Relaxed structures: amorphous Si37As6Te57

A learned potential made each cell by melting and quenching, and DFT then relaxed it at 0 K.

A cell of the glass, with its volume free (6 As, 37 Si and 57 Te atoms), relaxed in r2SCAN+rVV10:
100
Lattice="15.0667 0 0 0 15.0667 0 0 0 15.0667" pbc="T T T"
Te 13.681 1.572 0.005
Si 7.446 0.891 0.284
Te 6.097 8.284 0.267
Si 13.829 7.616 0.393
Si 0.821 8.891 0.394
Te 9.841 0.083 0.485
Si 0.109 11.141 0.647
Si 14.141 3.83 1.006
Te 8.723 5.557 1.175
As 7.939 11.389 1.196
Si 6.434 4.538 1.472
Si 14.7 14.804 1.476
Te 1.457 4.102 1.796
Te 4.725 10.42 1.759
Si 7.809 7.809 1.97
Si 6.835 2.315 2.086
Te 12.709 13.402 2.146
Te 2.2 8.202 2.426
Te 9.545 9.618 2.473
Si 5.375 14.043 2.464
Te 12.317 4.63 2.584
Si 13.613 6.814 2.636
Si 0.782 6.208 3.001
Te 14.377 11.413 3.022
Te 7.672 13.124 3.16
Te 4.907 1.355 3.281
Te 3.463 12.757 3.305
Te 1.074 0.438 3.43
Te 5.132 5.458 3.434
Te 8.861 2.708 3.712
Si 6.675 7.419 3.937
As 14.545 2.398 4.343
Te 12.191 1.229 4.375
Te 12.958 8.068 4.73
Te 5.577 9.451 4.679
As 9.11 0.43 5.394
Te 1.262 5.808 5.429
Te 8.586 6.741 5.494
Te 1.726 10.014 5.477
Te 11.343 12.497 5.557
Si 8.311 4.291 5.736
Si 0.192 8.033 5.865
Si 12.67 14.571 6.139
As 14.919 13.732 6.22
Te 6.863 14.629 6.326
Te 3.277 0.35 6.644
Te 6.064 3.678 6.707
Te 15.006 2.606 6.932
Te 10.439 3.921 7
Si 9.934 1.478 7.437
Si 0.895 0.371 7.511
Si 0.936 10.484 7.824
Si 12.16 11.792 7.83
Si 6.507 1.497 7.934
Si 14.455 12.23 8.01
Te 7.485 9.424 8.11
As 11.945 0.482 8.21
Te 11.364 9.495 8.331
Te 14.934 8.24 8.354
Si 4.293 1.335 8.736
As 4.571 12.043 9.12
Te 1.929 4.934 9.245
Si 11.314 13.463 9.229
Te 8.452 1.483 9.508
Te 12.983 4.936 9.544
Si 2.564 10.726 9.484
Te 3.696 8.474 9.631
Si 9.339 10.338 9.579
Si 5.707 10.001 9.783
Si 1.05 0.036 9.851
Te 8.96 12.844 9.867
Si 3.726 3.32 9.952
Si 14.87 13.085 10.157
Si 3.386 0.101 10.482
Te 9.468 6.63 10.458
Te 5.818 4.579 10.629
Si 0.031 4.154 10.73
Te 14.702 1.665 11.177
Si 11.818 6.285 11.371
Te 1.02 11.255 11.435
Te 4.752 13.295 11.414
Te 12.668 13.461 11.364
Si 9.078 8.974 11.487
Te 13.163 8.377 11.696
Te 6.691 9.715 12.106
Te 3.258 2.06 12.227
Si 5.575 3.314 12.81
Te 0.825 5.354 12.813
Te 7.752 2.169 13.188
Te 11.637 4.927 13.482
Te 2.369 8.56 13.488
Te 9.828 9.076 13.949
Si 12.415 8.924 14.033
Te 3.677 10.93 14.128
Te 13.253 11.278 14.12
Si 13.921 5.461 14.41
Te 9.557 12.63 14.498
Te 4.739 4.792 14.641
Te 1.169 13.403 15.04
Te 5.587 14.303 14.984

A cell of the glass, with its volume free (6 As, 37 Si and 57 Te atoms), relaxed in r2SCAN+rVV10:
100
Lattice="15.0738 0 0 0 15.0738 0 0 0 15.0738" pbc="T T T"
Si 11.162 1.577 0.386
Si 2.713 8.881 0.356
Te 4.13 3.563 0.569
Te 11.987 10.493 0.739
Te 1.18 10.977 0.708
Te 8.271 10.831 0.873
Te 9.89 3.658 1.04
Te 0.067 3.471 1.35
Si 7.23 8.663 1.668
Te 13.709 14.185 1.739
Si 14.048 9.954 2.03
Te 9.012 6.91 2.134
Te 14.397 7.489 2.145
Si 11.647 0.457 2.398
Te 7.533 14.59 2.667
Te 3.148 8.629 2.869
Te 11.881 4.396 2.95
Si 7.916 12.112 3.023
Te 6.907 3.749 3.154
Si 5.685 8.968 3.445
Si 9.831 14.662 3.672
Te 5.648 11.449 3.913
Si 14.515 13.127 3.864
Si 11.862 2.125 4.022
Te 3.151 5.165 3.999
Te 1.969 13.163 4.059
Si 7.881 5.861 4.196
Te 4.036 1.174 4.302
Te 13.842 10.734 4.399
Te 10.059 12.246 4.45
As 0.475 2.934 4.748
Si 4.939 3.491 4.686
Te 10.111 9.045 4.82
Si 6.533 7.5 5.185
Te 9.881 1.431 5.414
Si 13.597 1.859 5.53
Si 2.129 1.64 5.913
Te 13.864 14.374 6.065
Te 9.357 5.121 6.161
Te 13.995 6.642 6.167
Si 1.383 14.484 6.151
Si 3.047 6.064 6.372
Si 8.284 8.622 6.392
Si 14.896 4.319 6.606
Si 5.297 6.28 6.808
Te 2.34 8.461 6.781
Te 5.7 3.76 7.08
Te 7.108 10.702 7.3
Te 12.953 3.028 7.664
Si 1.835 4.548 7.762
Si 8.997 6.949 7.944
Te 11.262 10.309 8.026
As 2.866 2.409 8.07
Si 0.369 7.525 8.097
As 9.187 13.387 8.29
Te 1.864 13.61 8.464
Te 5.406 14.017 8.717
As 5.38 7.012 9.023
Te 11.534 14.645 8.98
Te 0.692 0.955 9.064
Si 6.05 9.284 9.108
Te 11.258 6.561 9.19
Si 10.818 12.233 9.526
Te 1.158 5.83 9.789
As 7.63 6.305 9.809
Te 14.65 9.209 9.811
Te 3.821 10.271 9.833
Si 12.125 8.825 9.885
Si 7.594 13.884 9.971
Si 4.829 12.415 10.598
Te 8.018 1.148 10.828
Te 7.791 8.756 10.89
Te 4.157 2.062 11.653
Te 7.1 12.099 11.696
As 10.939 0.12 11.766
Te 11.152 2.755 11.864
Te 10.805 11.876 12.01
Te 4.582 5.85 12.066
Te 2.918 13.141 12.062
Si 11.526 9.369 12.173
Te 1.069 3.453 12.608
Te 13.404 14.866 12.851
Si 3.786 0.127 13.203
Si 7.639 1.134 13.342
Si 5.026 3.83 13.286
Te 0.009 11.141 13.272
Te 9.926 7.998 13.384
Te 7.592 3.64 13.611
Si 12.697 2.025 13.725
Te 12.668 5.771 13.748
Si 13.229 9.498 13.839
Te 1.613 7.114 13.954
Si 14.163 3.774 14.128
Te 4.661 9.734 14.128
Te 9.606 14.928 14.394
Te 5.892 14.81 14.497
Si 14.267 7.5 14.652
Te 6.111 7.468 14.839
Te 1.93 0.18 14.925
Si 1.912 2.705 14.881

A cell of the glass, with its volume free (6 As, 37 Si and 57 Te atoms), relaxed in r2SCAN+rVV10:
100
Lattice="15.054 0 0 0 15.054 0 0 0 15.054" pbc="T T T"
Te 14.393 5.832 0.14
Te 4.8 9.527 0.215
Te 2.194 10.504 0.427
Te 10.169 2.943 0.456
Te 11.062 13.048 0.492
Te 0.226 13.969 0.642
Te 13.789 9.703 0.671
Si 3.986 7.26 0.858
Te 6.983 12.233 1.044
Si 5.394 14.223 1.031
Te 6.566 1.414 1.407
Si 0.643 4.066 1.391
Si 14.89 7.794 1.652
Te 5.805 5.843 1.942
Si 2.106 7.58 2.25
Te 14.012 2.472 2.391
Si 0.578 0.534 2.539
Si 2.576 11.45 2.776
Te 2.857 1.547 3.092
Te 4.413 13.183 3.211
Te 1.877 5.223 3.286
Te 7.775 14.553 3.735
Te 11.981 5.308 3.761
Te 8.828 3.668 3.984
Te 9.713 8.676 4.02
Te 3.061 9.204 4.038
Te 13.642 7.545 4.087
Te 14.064 10.919 4.283
Si 1.049 12.393 4.358
As 15.026 14.546 4.585
Te 10.63 12.766 4.862
Te 6.691 10.896 5.216
Si 1.779 0.883 5.295
Si 10.618 6.738 5.317
Te 4.936 3.332 5.389
Te 12.029 1.388 5.66
Si 7.97 0.617 5.901
Si 9.656 2.223 5.921
Si 8.86 5.328 5.939
Si 8.104 8.927 5.937
Si 12.499 11.642 6.166
Te 6.831 6.761 6.316
Te 2.741 12.015 6.285
Si 8.69 12.005 6.32
Te 0.864 2.861 6.567
Te 2.742 6.363 6.603
Si 6.289 1.856 6.9
Te 14.214 6.848 6.987
Si 3.119 3.906 7.08
Si 11.782 7.587 7.206
Te 2.634 14.626 7.395
Si 11.61 9.903 7.518
Si 8.259 13.97 7.461
Si 9.272 10.129 7.594
As 9.641 3.846 7.661
Te 13.808 13.214 7.718
Si 12.16 0.079 7.856
Si 5.014 0.412 8.219
Te 0.66 9.855 8.166
Te 4.53 9.318 8.676
Te 7.476 2.955 8.841
Si 3.35 7.144 8.9
Te 6.261 13.437 8.976
Te 10.101 14.419 9.128
Te 13.309 1.79 9.368
Si 3.633 3.81 9.413
Te 10.618 6.775 9.356
As 12.141 10.543 9.732
Te 5.163 5.726 9.916
Si 14.132 9.338 10.034
Te 8.358 10.205 9.977
As 1.505 11.584 10.033
Te 14.022 6.793 10.195
Te 4.505 1.634 10.363
Si 1.53 6.801 10.364
Si 10.529 9.053 10.552
Te 1.522 4.267 10.739
Si 3.477 10.392 10.711
Si 13.91 0.663 11.56
Te 9.724 2.6 11.673
Te 1.319 0.115 11.758
As 0.202 10.402 11.859
Te 5.174 11.488 11.945
Te 12.719 13.559 11.961
Te 2.088 8.518 12.255
Te 8.572 14.15 12.727
Te 11.012 8.872 13.028
Te 13.617 2.44 13.311
Te 7.807 5.829 13.279
Si 10.958 14.516 13.5
Si 11.211 1.809 13.55
Si 8.412 3.415 13.694
Te 3.633 5.842 13.842
Te 8.609 9.883 13.93
Te 4.007 14.173 13.963
As 6.177 2.615 14.085
Si 1.779 0.31 14.268
Si 8.886 12.361 14.47
Si 5.867 4.921 14.627
Te 2.319 2.72 14.961

A cell of the glass, with its volume free (6 As, 37 Si and 57 Te atoms), relaxed in r2SCAN+rVV10:
100
Lattice="14.9633 0 0 0 14.9633 0 0 0 14.9633" pbc="T T T"
As 9.876 12.254 0.121
Si 9.021 6.635 0.437
Te 5.254 8.789 0.356
Si 2.451 1.418 0.536
Te 6.284 12.923 0.655
Te 14.935 1.205 1.053
Te 11.364 5.962 1.129
Te 2.343 12.473 1.101
Si 10.05 3.855 1.506
Te 7.677 4.767 1.47
Te 12.685 9.503 1.587
Te 8.303 8.693 1.729
Si 10.227 12.518 2.461
Te 11.741 14.569 2.61
Si 3.196 1.181 2.771
Te 2.391 6.043 3.092
Si 2.705 13.827 3.216
Te 5.398 2.173 3.479
Te 1.441 9.799 3.625
Te 11.333 10.632 3.74
Te 8.106 12.989 3.694
Te 13.127 3.144 3.821
Si 10.624 3.589 3.767
Te 1.446 2.034 4.342
Te 13.719 7.297 4.546
Te 0.554 13.513 4.521
Si 2.49 4.234 4.844
Si 10.871 0.161 4.913
Te 10.388 5.894 4.856
Te 4.617 13.207 4.935
Te 9.159 2.01 5.026
As 1.35 7.533 5.01
Si 4.726 3.796 5.445
Te 5.977 5.891 5.498
Si 13.651 5.005 5.579
Si 1.244 11.354 5.587
Te 9.712 13.167 6.037
Te 12.932 0.741 6.286
Si 3.444 11.391 6.409
Te 4.526 9.094 6.547
Te 0.94 4.803 6.81
Te 11.638 4.921 7.12
Si 4.322 14.661 7.236
As 12.638 11.318 7.342
Te 6.561 0.756 7.472
Si 4.973 2.753 7.557
Si 0.05 11.276 7.619
Te 8.018 4.631 7.833
Te 2.775 1.481 7.983
Te 6.643 12.093 8.18
Te 12.14 13.814 8.17
Te 1.083 9.238 8.694
Si 5.837 9.787 8.655
Te 3.684 12.639 8.704
Te 0.793 13.383 8.746
Si 5.83 4.286 9.136
Te 7.851 8.379 9.251
Te 4.028 5.981 9.491
Te 11.827 8.04 9.462
Si 11.977 10.566 9.516
Te 10.012 1.161 9.935
Te 14.15 1.761 9.989
Si 8.993 3.52 9.966
Te 9.875 11.942 10.094
Te 14.809 5.541 10.264
Te 4.442 9.807 10.822
Te 11.023 4.69 11.043
Si 0.058 9.595 10.989
Si 8.327 10.17 11
Si 11.91 2.337 11.111
Si 13.765 7.655 11.125
Te 6.819 3.383 11.267
As 13.311 11.229 11.323
Te 6.121 13.664 11.553
As 2.518 2.878 11.679
Si 6.296 11.147 11.887
Si 0.604 1.538 12.084
Si 1.433 4.957 12.166
As 3.28 6.517 12.237
Te 1.457 14.111 12.276
Si 9.582 9.275 12.774
Si 11.917 9.857 12.847
Te 12.294 14.25 12.764
Te 8.63 6.939 12.918
Te 1.271 10.455 13.06
Si 12.113 1.716 13.382
Te 12.98 7.641 13.496
Si 5.133 14.243 13.825
Si 14.308 2.359 13.904
Si 3.473 2.832 13.901
Te 4.444 5.165 14.153
Si 6.405 10.794 14.244
Te 5.739 1.673 14.304
Te 0.07 4.763 14.31
Si 2.854 14.338 14.384
Te 9.938 2.125 14.621
Te 2.419 8.451 14.559
Si 8.648 10.264 14.724
Si 11.939 11.149 14.803
Te 13.647 12.98 14.818

A cell of the glass, with its volume free (6 As, 37 Si and 57 Te atoms), relaxed in r2SCAN+rVV10:
100
Lattice="14.948 0 0 0 14.948 0 0 0 14.948" pbc="T T T"
Te 6.115 14.21 0.113
Te 14.198 13.423 0.698
Si 10.832 10.408 0.759
Si 4.322 2.463 1.065
Te 3.617 8.797 1.109
Te 3.047 4.643 1.409
As 9.005 8.963 1.487
Si 12.67 9.128 1.542
As 2.693 0.718 1.565
Si 12.003 14.265 1.663
Te 10.121 12.599 1.773
Si 4.315 13.959 1.872
Te 7.258 10.865 2.066
Te 14.319 2.432 2.181
Te 2.989 11.726 2.339
Te 11.237 5.288 2.486
Te 6.355 2.297 2.602
Te 14.466 10.56 2.589
Te 6.955 6.358 2.65
Si 5.004 7.957 3.04
Si 11.892 7.632 3.144
Si 13.35 4.303 3.51
Te 0.165 6.081 3.631
Si 5.979 4.418 3.941
Si 3.68 4.778 3.867
Te 9.995 9.016 3.944
Te 9.766 1.214 3.995
Si 6.016 9.836 3.982
Si 11.983 14.9 3.955
Te 5.436 14.015 4.128
Si 13.945 1.169 4.377
Si 4.552 11.652 4.382
Te 3.397 7.119 4.783
Si 13.477 7.586 4.832
Te 0.806 14.583 4.972
Te 11.726 12.641 5.072
Te 2.637 2.907 5.22
Te 14.47 9.826 5.29
Te 13.166 3.185 5.782
Te 7.09 9.045 6.124
Si 6.706 3.963 6.163
Si 9.127 1.793 6.406
As 6.708 1.578 6.521
Te 9.18 4.361 6.573
Te 3.712 11.345 6.735
Te 12.088 7.061 6.845
Te 7.59 13.08 6.907
Si 2.923 4.321 7.289
Si 6.17 11.026 7.389
Si 12.601 13.062 7.391
Te 1.39 6.35 7.623
As 12.452 0.429 7.791
Te 5.231 5.218 7.796
Si 10.143 0.596 8.25
Te 14.861 12.302 8.27
Te 0.839 14.907 8.719
Te 13.725 8.36 8.789
Si 9.204 13.408 8.838
Te 11.067 11.681 8.862
Te 4.428 0.083 9.087
Te 6.707 1.674 9.134
As 13.044 4.455 9.135
Te 2.065 2.92 9.259
Si 0.441 4.844 9.398
Si 6.231 10.482 9.663
Si 13.573 0.515 9.91
Te 4.193 9.028 9.913
Te 8.476 9.396 10.132
Te 10.133 2.089 10.301
Te 7.765 5.475 10.373
Si 12.605 2.594 10.577
Te 11.688 7.643 11.049
Si 6.276 12.24 11.247
Si 13.128 5.482 11.263
As 2.564 12.494 11.323
Te 8.467 13.486 11.304
Si 4.578 13.827 11.295
Te 14.923 10.068 11.351
Te 12.997 13.722 11.625
Te 0.604 5.908 11.69
Si 8.058 7.514 11.818
Si 3.639 10.414 11.953
Te 4.109 4.119 12.246
Si 6.454 4.988 12.47
Si 12.959 9.224 12.715
Te 12.289 3.751 12.875
Si 4.616 0.24 13.237
Te 0.629 1.728 13.242
Te 1.893 9.143 13.277
Te 5.712 10.862 13.33
Te 11.277 10.999 13.279
Te 9.995 7.127 13.367
Te 6.172 7.313 13.462
Si 13.622 0.068 13.732
Si 5.179 2.424 13.771
Te 7.587 3.148 13.785
Te 1.911 12.708 13.88
Si 2.448 0.203 14.18
Te 13.686 7.751 14.611
Te 11.408 0.889 14.706

A cell of the glass, with its volume free (6 As, 37 Si and 57 Te atoms), relaxed in r2SCAN+rVV10:
100
Lattice="15.2959 0 0 0 15.2959 0 0 0 15.2959" pbc="T T T"
Te -0.001 1.629 0.28
Te 6.558 13.174 0.374
Te 12.042 8.902 0.479
Te 9.737 0.793 0.566
Te 8.037 8.406 1.019
Te 13.301 4.972 1.474
Te 10.266 12.272 1.583
Si 0.606 10.254 1.846
As 10.822 5.733 1.886
Te 3.073 10.811 2.162
Si 10.84 14.779 2.397
Te 14.104 11.861 2.615
Te 13.128 0.347 2.839
Te 15.161 8.194 3.098
Te 11.018 9.191 3.061
Te 9.982 3.606 3.167
Te 1.809 14.801 3.412
Te 8.266 12.529 3.589
Te 3.358 6.514 3.943
Si 13.355 9.786 3.881
Si 9.7 14.44 4.395
Te 6.114 9.29 4.58
Si 3.815 10.399 4.568
Te 4.443 2.597 4.691
Te 7.141 5.426 4.694
Te 0.657 3.387 4.926
Si 2.238 1.409 5.011
Te 8.295 1.039 5.125
Te 12.787 6.157 5.185
Si 2.898 4.488 5.366
Si 10.768 4.639 5.369
Si 5.334 7.052 5.407
Te 13.556 14.536 5.39
Te 4.685 12.549 5.629
Si 2.411 13.616 5.576
Si 11.258 13.769 6.041
Te 10.785 11.295 6.128
Te 0.786 11.789 6.172
Si 2.317 9.782 6.321
As 13.14 10.032 6.28
Si 8.966 5.736 6.446
Te 0.464 8.033 6.7
Te 11.81 2.913 6.832
Si 12.087 7.943 6.84
Te 9.549 8.131 6.984
Si 9.738 1.55 7.147
Te 2.146 0.187 7.234
Si 4.649 6.993 7.663
Te 2.999 5.084 7.825
Te 3.886 9.388 8.293
Te 10.726 14.823 8.27
Si 7.951 4.879 8.384
Te 6.096 1.172 8.475
Si 8.212 2.51 8.607
Si 15.083 8.698 9.097
Si 6.387 6.436 9.184
Te 12.804 7.534 9.238
As 14.293 10.977 9.423
Te 1.127 12.46 9.812
Te 8.206 12.842 9.777
Te 4.364 13.512 10.002
Te 14.757 4.212 10.119
Si 6.562 14.736 10.244
Te 6.829 9.154 10.265
Te 9.459 5.287 10.501
Te 9.561 2.457 10.732
Te 1.503 7.86 10.767
Te 5.311 5.064 11.055
Te 2.101 1.233 11.164
Si 7.135 11.385 11.558
Si 15.191 2.331 11.726
Si 0.188 6.001 11.814
Te 13.302 10.681 11.814
Te 13.389 0.608 11.998
Si 5.1 12.397 12.137
Si 7.447 5.709 12.161
Si 1.53 12.454 12.289
Si 7.574 8.021 12.38
Te 6.78 0.643 12.491
As 9.744 8.928 12.604
Si 1.743 14.723 12.9
Te 13.445 6.93 13.004
Te 3.365 10.885 13.105
Te 10.168 13.004 13.151
As 8.518 10.954 13.51
Si 14.946 11.73 13.517
Te 11.21 3.665 13.649
Te 1.794 5.091 13.552
Si 5.413 14.148 13.634
Si 15.238 3.398 13.802
Si 14.913 15.037 13.86
Si 13.371 4.748 14.273
Te 6.091 8.68 14.345
Te 7.628 4.593 14.419
Si 9.965 7.884 14.725
Te 0.392 9.6 14.729
Te 3.36 14.992 14.821
Si 9.982 5.48 14.901
As 14.007 13.245 14.984
Si 8.971 13.764 15.201
